Relaxed structures: Fm-3m Al(111) on I4/mmm HfH2(101)

18 cells of Al(111) on 13 of HfH2(101), with [10-1] along [31-3]; the film is strained by +1.0% and −0.6% in the plane and +0.0% along its normal. The learned potential PET-MAD placed the film on the substrate, for up to three pairs of terminations. DFT then relaxed up to 6 Å on each side of the interface, with the rest of the substrate held and the rest of the film rigid, and the same atoms of each slab alone.

The interface (Al108H104Hf52), relaxed in r2SCAN+rVV10:
264
Lattice="-7.9362 2.9256 0 -2.6324 -14.6282 0 0 0 38.4" pbc="T T F"
H -4.898 -13.212 7.664
H -9.579 -10.287 7.664
H -6.324 -10.287 7.664
H -3.069 -10.287 7.664
H -7.751 -7.361 7.664
H -4.496 -7.361 7.664
H -9.177 -4.435 7.664
H -5.922 -4.435 7.664
H -2.667 -4.435 7.664
H -7.349 -1.51 7.664
H -4.094 -1.51 7.664
H -0.839 -1.51 7.664
H -5.52 1.416 7.664
Hf -6.498 -12.218 8.475
Hf -3.243 -12.218 8.475
Hf -7.924 -9.292 8.475
Hf -4.669 -9.292 8.475
Hf -9.351 -6.366 8.475
Hf -6.096 -6.366 8.475
Hf -2.841 -6.366 8.475
Hf -7.522 -3.441 8.475
Hf -4.267 -3.441 8.475
Hf -1.012 -3.441 8.475
Hf -5.694 -0.515 8.475
Hf -2.439 -0.515 8.475
Hf -7.12 2.411 8.475
H -3.462 -14.117 9.161
H -8.144 -11.192 9.161
H -4.889 -11.191 9.161
H -9.57 -8.266 9.161
H -6.315 -8.266 9.161
H -3.06 -8.266 9.161
H -7.742 -5.34 9.161
H -4.487 -5.34 9.161
H -1.232 -5.34 9.161
H -5.913 -2.415 9.161
H -2.658 -2.415 9.161
H -7.34 0.511 9.161
H -4.085 0.511 9.161
H -6.729 -12.072 10.492
H -3.474 -12.072 10.492
H -8.155 -9.147 10.492
H -4.9 -9.146 10.492
H -1.645 -9.146 10.492
H -6.327 -6.221 10.492
H -3.072 -6.221 10.492
H -7.753 -3.295 10.492
H -4.498 -3.295 10.492
H -1.244 -3.295 10.492
H -5.925 -0.37 10.492
H -2.67 -0.369 10.492
H -7.351 2.556 10.492
Hf -3.677 -13.98 11.228
Hf -8.358 -11.054 11.228
Hf -5.103 -11.054 11.228
Hf -9.784 -8.129 11.228
Hf -6.529 -8.129 11.228
Hf -3.275 -8.129 11.228
Hf -7.956 -5.203 11.228
Hf -4.701 -5.203 11.228
Hf -1.446 -5.203 11.228
Hf -6.128 -2.277 11.228
Hf -2.873 -2.277 11.228
Hf -7.554 0.648 11.228
Hf -4.299 0.648 11.228
H -5.299 -12.964 11.897
H -9.981 -10.038 11.897
H -6.726 -10.038 11.897
H -3.471 -10.038 11.897
H -8.152 -7.113 11.897
H -4.897 -7.113 11.897
H -1.643 -7.113 11.897
H -6.324 -4.187 11.897
H -3.069 -4.187 11.897
H -7.75 -1.261 11.897
H -4.495 -1.261 11.897
H -1.241 -1.261 11.897
H -5.922 1.664 11.897
H -3.878 -13.849 13.258
H -8.557 -10.926 13.257
H -5.301 -10.92 13.257
H -2.047 -10.924 13.258
H -6.726 -8.001 13.255
H -3.468 -8.001 13.26
H -8.155 -5.072 13.258
H -4.902 -5.072 13.259
H -1.643 -5.071 13.257
H -6.324 -2.144 13.259
H -3.072 -2.15 13.254
H -7.749 0.774 13.258
H -4.494 0.777 13.259
Hf -5.513 -12.817 13.931
Hf -10.197 -9.902 13.93
Hf -6.943 -9.9 13.937
Hf -3.681 -9.902 13.944
Hf -8.364 -6.975 13.93
Hf -5.106 -6.976 13.929
Hf -1.852 -6.971 13.937
Hf -3.286 -4.051 13.934
Hf -6.541 -4.043 13.93
Hf -7.961 -1.125 13.944
Hf -4.705 -1.124 13.942
Hf -1.455 -1.123 13.922
Hf -6.129 1.797 13.935
H -7.116 -11.823 14.624
H -3.861 -11.827 14.624
H -8.542 -8.9 14.618
H -5.284 -8.896 14.623
H -2.027 -8.895 14.618
H -6.708 -5.971 14.61
H -3.454 -5.969 14.629
H -8.143 -3.049 14.63
H -4.885 -3.05 14.618
H -1.627 -3.047 14.618
H -6.309 -0.121 14.628
H -3.051 -0.117 14.613
H -7.734 2.803 14.614
H -8.443 -6.928 15.944
H -5.191 -6.909 15.935
H -6.639 -3.995 15.945
H -1.546 -1.063 15.922
H -5.581 -12.753 15.951
H -2.379 -12.8 15.953
H -7.055 -9.831 15.976
H -3.777 -9.808 15.986
H -1.904 -6.909 15.976
H -3.409 -4.019 15.972
H -4.787 -1.054 15.974
H -8.063 -1.02 15.985
H -6.188 1.867 15.961
Hf -7.169 -11.754 16.743
Hf -3.962 -11.736 16.716
Hf -8.71 -8.848 16.703
Hf -5.446 -8.779 16.709
Hf -2.066 -8.828 16.702
Hf -3.537 -5.979 16.738
Hf -6.797 -5.903 16.702
Hf -5.022 -2.999 16.702
Hf -8.207 -2.93 16.738
Hf -1.819 -2.938 16.697
Hf -6.382 -0.026 16.721
Hf -3.11 -0.024 16.702
Hf -7.832 2.808 16.707
H -4.091 -13.669 17.174
H -8.825 -10.795 17.187
H -5.537 -10.69 17.247
H -2.329 -10.737 17.244
H -3.695 -7.895 17.233
H -7.052 -7.83 17.197
H -8.37 -4.876 17.212
H -5.14 -4.928 17.191
H -1.912 -4.887 17.194
H -3.401 -1.967 17.236
H -8.027 0.901 17.185
H -4.707 0.939 17.242
H -6.558 -1.923 17.261
Al -4.968 -12.696 19.224
Al -2.559 -10.791 19.227
Al -10.1 -10.527 19.24
Al -5.58 -7.038 19.172
Al -8.313 -6.192 19.211
Al -6.21 -4.301 19.176
Al -1.661 -0.807 19.154
Al -6.945 1.334 19.244
Al -5.15 -9.89 19.345
Al -7.718 -8.951 19.338
Al -2.997 -7.998 19.319
Al -3.82 -2.603 19.287
Al -6.537 -1.58 19.257
Al -4.41 0.157 19.297
Al -1.158 -3.561 19.384
Al -3.459 -5.273 19.483
Al -8.81 -3.358 19.477
Al -7.445 -11.633 19.562
Al -3.776 -13.846 21.514
Al -7.267 -7.359 21.541
Al -6.378 -12.907 21.642
Al -9.071 -11.907 21.642
Al -4.193 -11.091 21.619
Al -1.968 -9.328 21.613
Al -9.5 -9.147 21.602
Al -4.608 -8.313 21.599
Al -5.117 -5.558 21.583
Al -7.719 -4.609 21.586
Al -2.879 -3.771 21.647
Al -5.538 -2.805 21.612
Al -0.655 -1.967 21.555
Al -8.143 -1.815 21.649
Al -3.308 -1.044 21.57
Al -5.946 -0.042 21.63
Al -6.817 -10.103 21.662
Al -2.428 -6.559 21.672
Al -3.153 -12.323 23.92
Al -5.798 -11.348 23.92
Al -8.444 -10.373 23.92
Al -3.596 -9.56 23.92
Al -6.241 -8.585 23.92
Al -8.887 -7.61 23.92
Al -4.039 -6.797 23.92
Al -6.684 -5.822 23.92
Al -1.837 -5.009 23.92
Al -9.33 -4.847 23.92
Al -4.482 -4.034 23.92
Al -7.127 -3.059 23.92
Al -2.28 -2.246 23.92
Al -4.925 -1.271 23.92
Al -7.571 -0.296 23.92
Al -2.723 0.517 23.92
Al -5.368 1.492 23.92
Al -8.014 2.467 23.92
Al -4.769 -12.594 26.217
Al -7.414 -11.619 26.217
Al -2.566 -10.806 26.217
Al -10.059 -10.644 26.217
Al -5.212 -9.831 26.217
Al -7.857 -8.856 26.217
Al -3.009 -8.043 26.217
Al -5.655 -7.068 26.217
Al -8.3 -6.093 26.217
Al -3.453 -5.28 26.217
Al -6.098 -4.305 26.217
Al -1.25 -3.492 26.217
Al -8.743 -3.33 26.217
Al -3.896 -2.517 26.217
Al -6.541 -1.542 26.217
Al -1.693 -0.729 26.217
Al -4.339 0.246 26.217
Al -6.984 1.221 26.217
Al -3.736 -13.84 28.509
Al -6.381 -12.865 28.509
Al -9.026 -11.89 28.509
Al -4.179 -11.077 28.509
Al -6.824 -10.102 28.509
Al -1.976 -9.289 28.509
Al -9.469 -9.127 28.509
Al -4.622 -8.314 28.509
Al -7.267 -7.339 28.509
Al -2.419 -6.526 28.509
Al -5.065 -5.551 28.509
Al -7.71 -4.576 28.509
Al -2.862 -3.763 28.509
Al -5.508 -2.788 28.509
Al -0.66 -1.975 28.509
Al -8.153 -1.813 28.509
Al -3.306 -1 28.509
Al -5.951 -0.025 28.509
Al -3.146 -12.322 30.825
Al -5.791 -11.347 30.825
Al -8.437 -10.372 30.825
Al -3.589 -9.559 30.825
Al -6.234 -8.584 30.825
Al -8.88 -7.608 30.825
Al -4.032 -6.796 30.825
Al -6.678 -5.821 30.825
Al -1.83 -5.008 30.825
Al -9.323 -4.845 30.825
Al -4.475 -4.033 30.825
Al -7.12 -3.057 30.825
Al -2.273 -2.245 30.825
Al -4.918 -1.27 30.825
Al -7.564 -0.294 30.825
Al -2.716 0.518 30.825
Al -5.361 1.494 30.825
Al -8.007 2.469 30.825

The strained slab of Fm-3m Al(111) alone (Al108), relaxed in r2SCAN+rVV10:
108
Lattice="-7.9362 2.9256 0 -2.6324 -14.6282 0 0 0 25.6" pbc="T T F"
Al -4.779 -12.61 6.987
Al -7.424 -11.635 6.987
Al -2.576 -10.822 6.987
Al -10.069 -10.659 6.987
Al -5.222 -9.847 6.987
Al -7.867 -8.871 6.987
Al -3.019 -8.059 6.987
Al -5.665 -7.084 6.987
Al -8.31 -6.108 6.987
Al -3.462 -5.296 6.987
Al -6.108 -4.32 6.987
Al -1.26 -3.508 6.987
Al -8.753 -3.345 6.987
Al -3.906 -2.533 6.987
Al -6.551 -1.557 6.987
Al -1.703 -0.745 6.987
Al -4.349 0.231 6.987
Al -6.994 1.206 6.987
Al -3.756 -13.859 9.337
Al -6.402 -12.884 9.337
Al -9.047 -11.909 9.338
Al -4.199 -11.096 9.338
Al -6.845 -10.121 9.338
Al -1.997 -9.308 9.338
Al -9.49 -9.145 9.338
Al -4.642 -8.333 9.338
Al -7.288 -7.357 9.338
Al -2.44 -6.545 9.338
Al -5.085 -5.57 9.338
Al -7.731 -4.594 9.338
Al -2.883 -3.782 9.338
Al -5.529 -2.807 9.337
Al -0.681 -1.994 9.338
Al -8.174 -1.831 9.338
Al -3.326 -1.019 9.338
Al -5.972 -0.043 9.338
Al -3.169 -12.332 11.652
Al -5.815 -11.356 11.652
Al -8.46 -10.381 11.652
Al -3.613 -9.569 11.652
Al -6.258 -8.593 11.652
Al -1.41 -7.781 11.652
Al -8.903 -7.618 11.652
Al -4.056 -6.805 11.652
Al -6.701 -5.83 11.652
Al -1.853 -5.018 11.652
Al -4.499 -4.042 11.652
Al -7.144 -3.067 11.652
Al -2.296 -2.254 11.652
Al -4.942 -1.279 11.652
Al -0.094 -0.467 11.652
Al -7.587 -0.304 11.652
Al -2.74 0.509 11.652
Al -5.385 1.484 11.652
Al -4.785 -12.602 13.948
Al -7.431 -11.627 13.948
Al -2.583 -10.815 13.948
Al -10.076 -10.652 13.948
Al -5.229 -9.839 13.948
Al -7.874 -8.864 13.948
Al -3.026 -8.052 13.948
Al -5.672 -7.076 13.948
Al -8.317 -6.101 13.948
Al -3.469 -5.288 13.948
Al -6.115 -4.313 13.948
Al -1.267 -3.501 13.948
Al -8.76 -3.338 13.948
Al -3.912 -2.525 13.948
Al -6.558 -1.55 13.948
Al -1.71 -0.737 13.948
Al -4.355 0.238 13.948
Al -7.001 1.213 13.948
Al -3.752 -13.848 16.241
Al -6.398 -12.873 16.241
Al -9.043 -11.898 16.241
Al -4.195 -11.085 16.241
Al -6.841 -10.11 16.241
Al -1.993 -9.297 16.241
Al -9.486 -9.135 16.241
Al -4.638 -8.322 16.241
Al -7.284 -7.347 16.241
Al -2.436 -6.534 16.241
Al -5.082 -5.559 16.241
Al -7.727 -4.584 16.241
Al -2.879 -3.771 16.241
Al -5.524 -2.796 16.241
Al -0.677 -1.983 16.241
Al -8.17 -1.821 16.241
Al -3.322 -1.008 16.241
Al -5.968 -0.033 16.241
Al -3.163 -12.33 18.557
Al -5.808 -11.355 18.557
Al -8.453 -10.38 18.557
Al -3.606 -9.567 18.557
Al -6.251 -8.592 18.557
Al -1.403 -7.779 18.557
Al -8.896 -7.617 18.557
Al -4.049 -6.804 18.557
Al -6.694 -5.829 18.557
Al -1.847 -5.016 18.557
Al -4.492 -4.041 18.557
Al -7.137 -3.066 18.557
Al -2.289 -2.253 18.557
Al -4.935 -1.278 18.557
Al -0.087 -0.465 18.557
Al -7.58 -0.303 18.557
Al -2.733 0.51 18.557
Al -5.378 1.485 18.557
